Relaxed surfaces of LaYS2 (R-3m)

Miller indices refer to the conventional cell with roughly a = 4.0 Å, c = 19.6 Å. A slab's termination, or an adsorbate's site, needn't be the most stable one. Unless it was free, the lattice is the bulk crystal's, which may come from another functional.

A (10-14) slab (5 La, 10 S and 5 Y atoms), relaxed in r2SCAN:
20
Lattice="3.9943 0 0 0 8.1519 0 0 0 27.2142" pbc="T T F"
S 0 4.421 7.649
S 0 0.083 7.84
La 1.997 2.274 8.038
Y 1.997 6.297 8.103
Y 0 0.166 10.697
La 0 4.22 10.688
S 1.997 6.392 10.733
S 1.997 2.069 10.863
S 0 0.2 13.527
Y 1.997 2.119 13.607
La 1.997 6.195 13.607
S 0 4.038 13.687
S 1.997 2.169 16.351
La 0 0.018 16.527
Y 0 4.071 16.518
S 1.997 5.997 16.482
Y 1.997 6.093 19.111
La 1.997 1.963 19.176
S 0 4.155 19.375
S 0 7.968 19.565

A (10-14) slab with S4Y2 beyond the crystal's formula (6 La, 16 S and 8 Y atoms), relaxed in r2SCAN:
30
Lattice="7.9885 0 0 0 8.1519 0 0 0 24.362" pbc="T T F"
S 0.039 4.478 7.757
S 3.955 4.472 7.808
S 3.946 0.081 7.907
S 0.042 0.084 7.965
La 1.994 2.278 7.985
Y 1.995 6.334 8.115
Y 5.991 6.353 8.068
Y 4.011 0.172 10.718
La 7.984 4.22 10.711
S 2.007 6.394 10.735
S 5.989 6.382 10.686
Y 7.98 0.162 10.804
S 1.999 2.07 10.789
S 5.993 2.076 10.83
La 4 4.217 10.772
S 3.993 0.204 13.532
S 7.987 0.21 13.573
Y 2.005 2.119 13.558
Y 5.975 2.108 13.644
S 7.978 4.039 13.627
La 5.986 6.216 13.59
S 3.996 4.051 13.676
La 2.001 6.212 13.651
Y 0.002 4.099 16.247
Y 3.995 4.08 16.294
La 0.003 0.003 16.377
S 1.955 2.196 16.397
S 6.04 2.2 16.455
S 1.958 5.954 16.605
S 6.031 5.961 16.554

A (10-14) slab with S4Y2 beyond the crystal's formula (6 La, 16 S and 8 Y atoms), relaxed in r2SCAN:
30
Lattice="3.9943 0 0 0 16.3038 0 0 0 27.2142" pbc="T T F"
S 0 12.785 7.855
S 0 0.11 8.03
Y 1.997 14.602 7.96
S 1.997 6.359 10.57
La 0 12.247 10.586
Y 0 0.231 10.68
S 1.997 14.511 10.654
S 1.997 2.143 10.792
S 1.997 10.096 10.764
La 0 4.255 10.909
Y 0 8.207 11.03
S 0 0.204 13.466
S 0 12.186 13.528
Y 1.997 2.119 13.607
La 1.997 6.194 13.599
Y 1.997 10.271 13.607
La 1.997 14.347 13.615
S 0 4.034 13.748
S 0 8.356 13.686
Y 0 12.334 16.184
La 0 16.287 16.305
S 1.997 2.095 16.422
S 1.997 10.445 16.45
Y 0 4.006 16.535
S 1.997 6.031 16.56
La 0 8.295 16.628
S 1.997 14.183 16.644
S 0 4.127 19.184
Y 1.997 5.94 19.254
S 0 7.757 19.36
